Relaxed structures from a DFT study of MoCl5 adsorbed on Si-terminated Mo3Si(110) precovered with 5.2 I per nm²

They can include metastable forms and reference structures, such as a clean host or a free molecule. Learned potentials proposed many of the starting structures, and made any amorphous part.

A slab (Cl5I7Mo49Si24, net moment 0.7 μB), relaxed in rev-vdW-DF2 with the first 32 atoms held:
85
Lattice="11.9807 0 0 -3.9936 11.2955 0 0 0 27.5" pbc="T T F"
Si 5.99 0 6
Si 9.984 1.412 6
Si 1.997 2.824 6
Si 5.99 4.236 6
Si -1.997 5.648 6
Si 1.997 7.06 6
Si 5.99 8.472 6
Si -1.997 9.884 6
Mo 0.499 0.706 6.865
Mo 3.494 0.706 6.865
Mo -0.499 3.53 6.865
Mo 8.486 3.53 6.865
Mo 4.493 6.354 6.865
Mo 7.488 6.354 6.865
Mo 0.499 9.178 6.865
Mo 3.494 9.178 6.865
Mo 7.987 0.706 7.729
Mo 5.99 2.118 7.729
Mo 3.994 3.53 7.729
Mo 1.997 4.942 7.729
Mo 0 6.354 7.729
Mo -1.997 7.766 7.729
Mo 7.987 9.178 7.729
Mo 5.99 10.589 7.729
Mo 1.498 2.118 8.594
Mo 10.483 2.118 8.594
Mo 6.489 4.942 8.594
Mo 9.485 4.942 8.594
Mo 2.496 7.766 8.594
Mo 5.491 7.766 8.594
Mo -1.498 10.589 8.594
Mo 1.498 10.589 8.594
Si 0.005 4.25 9.42
Si 4 5.657 9.422
Si 0.004 8.482 9.442
Si 3.995 9.879 9.413
Si -3.991 11.29 9.418
Si 3.999 1.415 9.459
Si 7.978 2.821 9.453
Si 7.996 7.068 9.479
Mo 9.399 0.622 10.306
Mo 6.533 0.803 10.344
Mo 5.445 3.462 10.347
Mo 2.575 3.629 10.301
Mo 1.431 6.271 10.332
Mo -1.478 6.439 10.313
Mo 6.576 9.224 10.311
Mo -2.529 9.106 10.362
Mo 2.01 0.703 11.126
Mo 0.015 2.123 11.058
Mo 9.978 3.527 11.098
Mo 3.986 7.755 11.102
Mo 2.006 9.215 11.099
Mo 7.967 4.914 11.175
Mo 5.978 6.335 11.163
Mo 0.02 10.628 11.175
Mo 4.354 10.4 12.047
Mo 7.664 10.718 12.031
Mo 0.364 4.729 12.081
Mo -0.439 7.942 12.058
Mo 3.58 5.155 12.165
Mo 4.425 2.026 12.253
Mo 7.563 2.218 12.287
Mo 8.397 7.623 12.282
Si 10.02 1.392 12.594
Si 1.986 2.877 12.588
Si 9.967 5.674 12.694
Si 1.979 7.099 12.659
Si 6.043 8.471 12.677
Si 6.049 0.039 12.783
Si 5.945 4.228 12.786
Si -1.994 9.877 12.868
I 11.394 0.579 14.631
Cl 3.598 2.066 14.63
Mo 5.976 2.192 14.594
Cl 8.331 2.171 14.699
I -0.802 4.588 14.743
I 0.579 7.99 14.676
I 4.699 9.276 14.718
I 3.197 5.427 14.899
Cl 6.353 4.599 14.951
I 8.249 7.412 15.026
Cl 1.862 11.075 15.007
I -1.689 10.371 15.507
Cl 5.904 2.229 16.978

A slab (Cl5I7Mo49Si24, net moment 2 μB), relaxed in rev-vdW-DF2 with the first 32 atoms held:
85
Lattice="11.9807 0 0 -3.9936 11.2955 0 0 0 27.5" pbc="T T F"
Si 5.99 0 6
Si 9.984 1.412 6
Si 1.997 2.824 6
Si 5.99 4.236 6
Si -1.997 5.648 6
Si 1.997 7.06 6
Si 5.99 8.472 6
Si -1.997 9.884 6
Mo 0.499 0.706 6.865
Mo 3.494 0.706 6.865
Mo -0.499 3.53 6.865
Mo 8.486 3.53 6.865
Mo 4.493 6.354 6.865
Mo 7.488 6.354 6.865
Mo 0.499 9.178 6.865
Mo 3.494 9.178 6.865
Mo 7.987 0.706 7.729
Mo 5.99 2.118 7.729
Mo 3.994 3.53 7.729
Mo 1.997 4.942 7.729
Mo 0 6.354 7.729
Mo -1.997 7.766 7.729
Mo 7.987 9.178 7.729
Mo 5.99 10.589 7.729
Mo 1.498 2.118 8.594
Mo 10.483 2.118 8.594
Mo 6.489 4.942 8.594
Mo 9.485 4.942 8.594
Mo 2.496 7.766 8.594
Mo 5.491 7.766 8.594
Mo -1.498 10.589 8.594
Mo 1.498 10.589 8.594
Si 3.988 1.414 9.431
Si 7.979 2.822 9.435
Si 0.006 4.243 9.448
Si 3.992 5.648 9.45
Si 7.985 7.07 9.431
Si -0.006 8.47 9.431
Si 3.986 9.881 9.448
Si 7.98 11.294 9.44
Mo 9.422 0.626 10.322
Mo 6.544 0.789 10.327
Mo 5.423 3.443 10.31
Mo 2.55 3.628 10.334
Mo 1.451 6.276 10.328
Mo -1.437 6.438 10.319
Mo -2.572 9.099 10.325
Mo 6.528 9.259 10.325
Mo 1.997 0.713 11.116
Mo 0.009 2.128 11.122
Mo 9.992 3.529 11.115
Mo 8.003 4.951 11.105
Mo 5.984 6.354 11.127
Mo 1.987 9.158 11.132
Mo -0.004 10.583 11.112
Mo 3.979 7.752 11.17
Mo 4.379 1.925 12.11
Mo 7.643 2.277 12.104
Mo 8.362 7.578 12.118
Mo -0.393 7.923 12.087
Mo 4.391 10.43 12.124
Mo 7.597 10.751 12.115
Mo 0.436 4.81 12.153
Mo 3.6 5.095 12.206
Si 5.999 4.208 12.627
Si 5.983 0.03 12.682
Si 9.957 1.396 12.697
Si 2.014 2.889 12.713
Si -1.99 5.703 12.691
Si 5.992 8.537 12.71
Si -2.071 9.884 12.677
Si 1.927 7.015 12.785
Cl 4.078 5.1 14.708
I 11.254 0.433 14.839
I 3.312 1.77 14.806
I 7.219 3.322 14.79
I -0.745 4.815 14.836
I 7.3 7.595 14.829
I -0.914 8.97 14.801
I 3.39 10.704 14.824
Cl 2.069 7.475 15.08
Mo 3.479 6.189 16.656
Cl 4.366 8.153 17.342
Cl 1.612 5.561 17.751
Cl 4.926 4.86 17.863

A slab (Cl5I7Mo49Si24, net moment 1.9 μB), relaxed in rev-vdW-DF2 with the first 32 atoms held:
85
Lattice="11.9807 0 0 -3.9936 11.2955 0 0 0 27.5" pbc="T T F"
Si 5.99 0 6
Si 9.984 1.412 6
Si 1.997 2.824 6
Si 5.99 4.236 6
Si -1.997 5.648 6
Si 1.997 7.06 6
Si 5.99 8.472 6
Si -1.997 9.884 6
Mo 0.499 0.706 6.865
Mo 3.494 0.706 6.865
Mo -0.499 3.53 6.865
Mo 8.486 3.53 6.865
Mo 4.493 6.354 6.865
Mo 7.488 6.354 6.865
Mo 0.499 9.178 6.865
Mo 3.494 9.178 6.865
Mo 7.987 0.706 7.729
Mo 5.99 2.118 7.729
Mo 3.994 3.53 7.729
Mo 1.997 4.942 7.729
Mo 0 6.354 7.729
Mo -1.997 7.766 7.729
Mo 7.987 9.178 7.729
Mo 5.99 10.589 7.729
Mo 1.498 2.118 8.594
Mo 10.483 2.118 8.594
Mo 6.489 4.942 8.594
Mo 9.485 4.942 8.594
Mo 2.496 7.766 8.594
Mo 5.491 7.766 8.594
Mo -1.498 10.589 8.594
Mo 1.498 10.589 8.594
Si 3.992 1.419 9.439
Si 7.979 2.825 9.434
Si -0.003 4.244 9.437
Si 3.995 5.652 9.447
Si 7.989 7.064 9.445
Si -0.007 8.477 9.43
Si 3.998 9.891 9.435
Si 7.987 11.29 9.446
Mo 9.425 0.622 10.323
Mo 6.541 0.803 10.323
Mo 5.427 3.466 10.325
Mo 2.55 3.615 10.32
Mo 1.435 6.273 10.32
Mo -1.446 6.45 10.315
Mo -2.574 9.087 10.35
Mo 6.557 9.249 10.324
Mo 1.99 0.697 11.124
Mo 0.001 2.113 11.119
Mo 9.982 3.519 11.108
Mo 7.991 4.955 11.131
Mo 4.004 7.777 11.122
Mo 2.004 9.184 11.11
Mo -0.003 10.589 11.114
Mo 6.006 6.377 11.165
Mo 4.374 1.957 12.116
Mo 7.62 2.297 12.116
Mo 0.403 4.754 12.105
Mo 3.613 5.093 12.123
Mo -0.342 7.935 12.103
Mo 4.381 10.437 12.105
Mo 7.602 10.715 12.16
Mo 8.351 7.598 12.269
Si -1.973 5.662 12.648
Si 5.966 0.072 12.677
Si 9.929 1.394 12.695
Si 2.003 2.867 12.698
Si 5.931 4.218 12.705
Si 1.969 7.046 12.679
Si 6.011 8.575 12.71
Si -2.044 9.853 12.714
Cl 8.44 7.264 14.741
I 11.175 0.518 14.841
I 3.328 1.941 14.835
I 7.239 3.305 14.818
I -0.731 4.825 14.797
I 3.083 5.95 14.835
I -0.538 8.981 14.76
I 3.226 10.561 14.807
Cl 5.561 8.274 15.604
Mo 7.35 7.919 16.943
Cl -3.124 9.57 17.24
Cl 7.946 5.846 17.617
Cl 6.179 8.395 18.857

A slab (Cl5I7Mo49Si24), relaxed in rev-vdW-DF2 with the first 32 atoms held:
85
Lattice="11.9807 0 0 -3.9936 11.2955 0 0 0 27.5" pbc="T T F"
Si 5.99 0 6
Si 9.984 1.412 6
Si 1.997 2.824 6
Si 5.99 4.236 6
Si -1.997 5.648 6
Si 1.997 7.06 6
Si 5.99 8.472 6
Si -1.997 9.884 6
Mo 0.499 0.706 6.865
Mo 3.494 0.706 6.865
Mo -0.499 3.53 6.865
Mo 8.486 3.53 6.865
Mo 4.493 6.354 6.865
Mo 7.488 6.354 6.865
Mo 0.499 9.178 6.865
Mo 3.494 9.178 6.865
Mo 7.987 0.706 7.729
Mo 5.99 2.118 7.729
Mo 3.994 3.53 7.729
Mo 1.997 4.942 7.729
Mo 0 6.354 7.729
Mo -1.997 7.766 7.729
Mo 7.987 9.178 7.729
Mo 5.99 10.589 7.729
Mo 1.498 2.118 8.594
Mo 10.483 2.118 8.594
Mo 6.489 4.942 8.594
Mo 9.485 4.942 8.594
Mo 2.496 7.766 8.594
Mo 5.491 7.766 8.594
Mo -1.498 10.589 8.594
Mo 1.498 10.589 8.594
Si 3.988 1.405 9.422
Si 0.016 4.242 9.448
Si 3.989 5.637 9.416
Si 7.974 7.066 9.428
Si 7.974 11.285 9.418
Si 7.994 2.811 9.456
Si -0.005 8.468 9.459
Si 3.984 9.866 9.452
Mo 9.408 0.614 10.308
Mo 6.546 0.768 10.346
Mo 5.462 3.423 10.293
Mo 1.451 6.31 10.341
Mo -1.454 6.401 10.338
Mo -2.554 9.094 10.314
Mo 6.536 9.27 10.345
Mo 2.559 3.613 10.352
Mo 1.996 0.689 11.082
Mo -0.025 2.098 11.087
Mo 8 4.932 11.132
Mo 5.972 6.323 11.089
Mo 0.024 10.595 11.121
Mo 9.984 3.536 11.155
Mo 3.97 7.751 11.157
Mo 2.006 9.184 11.18
Mo 8.389 7.563 12.044
Mo 4.432 1.98 12.116
Mo 0.364 4.857 12.091
Mo 3.633 5.143 12.101
Mo -0.416 7.853 12.098
Mo 7.612 2.217 12.245
Mo 4.388 10.417 12.223
Mo 7.663 10.808 12.161
Si 9.961 1.343 12.633
Si 1.887 2.824 12.637
Si 6.004 4.175 12.633
Si 5.971 8.464 12.665
Si -2 9.874 12.662
Si 6.015 0.022 12.801
Si -1.985 5.686 12.871
Si 1.944 7.04 12.873
Cl 3.165 1.684 14.365
Mo 5.45 2.534 14.483
Cl 4.198 4.768 14.542
Cl 7.82 2.563 14.709
I 0.626 3.913 14.714
I 7.219 7.44 14.667
I -0.945 8.903 14.78
I 11.899 0.071 14.891
I 4.609 10.213 14.919
Cl 5.66 0.092 15.026
I 2.291 7.388 15.404
I 9.703 5.335 15.53
Cl 5.13 2.789 16.806

A slab (Cl5I7Mo49Si24, net moment 1.4 μB), relaxed in rev-vdW-DF2 with the first 32 atoms held:
85
Lattice="11.9807 0 0 -3.9936 11.2955 0 0 0 27.5" pbc="T T F"
Si 5.99 0 6
Si 9.984 1.412 6
Si 1.997 2.824 6
Si 5.99 4.236 6
Si -1.997 5.648 6
Si 1.997 7.06 6
Si 5.99 8.472 6
Si -1.997 9.884 6
Mo 0.499 0.706 6.865
Mo 3.494 0.706 6.865
Mo -0.499 3.53 6.865
Mo 8.486 3.53 6.865
Mo 4.493 6.354 6.865
Mo 7.488 6.354 6.865
Mo 0.499 9.178 6.865
Mo 3.494 9.178 6.865
Mo 7.987 0.706 7.729
Mo 5.99 2.118 7.729
Mo 3.994 3.53 7.729
Mo 1.997 4.942 7.729
Mo 0 6.354 7.729
Mo -1.997 7.766 7.729
Mo 7.987 9.178 7.729
Mo 5.99 10.589 7.729
Mo 1.498 2.118 8.594
Mo 10.483 2.118 8.594
Mo 6.489 4.942 8.594
Mo 9.485 4.942 8.594
Mo 2.496 7.766 8.594
Mo 5.491 7.766 8.594
Mo -1.498 10.589 8.594
Mo 1.498 10.589 8.594
Si 3.99 1.41 9.432
Si 7.983 2.82 9.437
Si -0.008 4.247 9.428
Si 3.986 5.652 9.443
Si 7.985 7.068 9.443
Si -0.007 8.469 9.442
Si 3.995 9.881 9.44
Si 7.984 11.293 9.443
Mo 9.427 0.622 10.324
Mo 6.565 0.777 10.316
Mo 5.427 3.455 10.318
Mo 2.532 3.63 10.31
Mo 1.438 6.273 10.333
Mo -1.446 6.442 10.335
Mo -2.561 9.104 10.333
Mo 6.539 9.263 10.334
Mo 2.004 0.72 11.14
Mo 0.004 2.129 11.111
Mo 9.977 3.524 11.118
Mo 7.981 4.937 11.123
Mo 5.98 6.339 11.129
Mo 3.986 7.752 11.133
Mo 1.996 9.174 11.127
Mo 0.008 10.595 11.126
Mo 4.419 2.023 12.051
Mo 7.6 2.261 12.118
Mo 0.385 4.758 12.101
Mo 8.375 7.596 12.12
Mo -0.366 7.936 12.125
Mo 4.382 10.42 12.125
Mo 7.619 10.761 12.123
Mo 3.61 5.045 12.166
Si 5.989 0.071 12.7
Si 9.937 1.394 12.697
Si 2.064 2.896 12.685
Si 5.944 4.205 12.723
Si -2.013 5.698 12.701
Si 1.946 7.035 12.709
Si 5.979 8.522 12.704
Si -2.05 9.873 12.706
I 11.239 0.478 14.828
I -0.689 4.786 14.786
I 7.276 7.67 14.823
I -0.809 8.952 14.824
I 3.338 10.43 14.828
I 7.204 3.266 14.852
I 3.2 6.078 14.857
Cl 8.862 5.774 17.471
Cl 0.619 7.248 17.679
Cl -2.167 8.693 18.429
Cl -0.456 4.346 18.56
Mo -1.312 6.524 18.626
Cl -1.435 6.543 20.85

A slab (Cl5I7Mo49Si24, net moment 1.9 μB), relaxed in rev-vdW-DF2 with the first 32 atoms held:
85
Lattice="11.9807 0 0 -3.9936 11.2955 0 0 0 27.5" pbc="T T F"
Si 5.99 0 6
Si 9.984 1.412 6
Si 1.997 2.824 6
Si 5.99 4.236 6
Si -1.997 5.648 6
Si 1.997 7.06 6
Si 5.99 8.472 6
Si -1.997 9.884 6
Mo 0.499 0.706 6.865
Mo 3.494 0.706 6.865
Mo -0.499 3.53 6.865
Mo 8.486 3.53 6.865
Mo 4.493 6.354 6.865
Mo 7.488 6.354 6.865
Mo 0.499 9.178 6.865
Mo 3.494 9.178 6.865
Mo 7.987 0.706 7.729
Mo 5.99 2.118 7.729
Mo 3.994 3.53 7.729
Mo 1.997 4.942 7.729
Mo 0 6.354 7.729
Mo -1.997 7.766 7.729
Mo 7.987 9.178 7.729
Mo 5.99 10.589 7.729
Mo 1.498 2.118 8.594
Mo 10.483 2.118 8.594
Mo 6.489 4.942 8.594
Mo 9.485 4.942 8.594
Mo 2.496 7.766 8.594
Mo 5.491 7.766 8.594
Mo -1.498 10.589 8.594
Mo 1.498 10.589 8.594
Si 3.987 1.414 9.431
Si 7.984 2.823 9.441
Si 0.011 4.241 9.447
Si 3.99 5.65 9.442
Si 7.986 7.071 9.433
Si 0.001 8.471 9.432
Si 3.988 9.883 9.449
Si 7.978 11.294 9.439
Mo 9.428 0.633 10.324
Mo 6.548 0.791 10.329
Mo 5.419 3.447 10.31
Mo 2.549 3.635 10.334
Mo 1.445 6.266 10.338
Mo -1.428 6.429 10.301
Mo -2.572 9.096 10.327
Mo 6.527 9.26 10.328
Mo 1.995 0.703 11.108
Mo 0.015 2.137 11.131
Mo 10.008 3.549 11.145
Mo 8.004 4.955 11.095
Mo 5.981 6.351 11.122
Mo 1.985 9.161 11.129
Mo -0.009 10.576 11.112
Mo 3.975 7.746 11.164
Mo 4.396 1.912 12.093
Mo 7.647 2.288 12.105
Mo 8.359 7.579 12.114
Mo -0.409 7.912 12.099
Mo 4.387 10.439 12.124
Mo 7.605 10.754 12.116
Mo 3.612 5.106 12.229
Mo 0.419 4.827 12.258
Si 5.997 4.219 12.636
Si 5.99 0.023 12.686
Si 9.962 1.4 12.7
Si 2.017 2.861 12.685
Si -1.952 5.742 12.656
Si 5.969 8.54 12.71
Si -2.068 9.874 12.688
Si 1.928 7.041 12.77
I 3.288 1.753 14.744
Cl 3.889 5.098 14.677
I 11.285 0.451 14.83
I 7.217 3.395 14.794
I 7.207 7.604 14.815
I -0.936 8.918 14.826
I 3.47 10.796 14.841
Cl 2.228 7.671 14.943
I 0.173 4.667 15.099
Mo 2.405 5.801 16.533
Cl 4.246 6.829 17.487
Cl 2.662 3.848 17.684
Cl 0.875 6.872 17.856
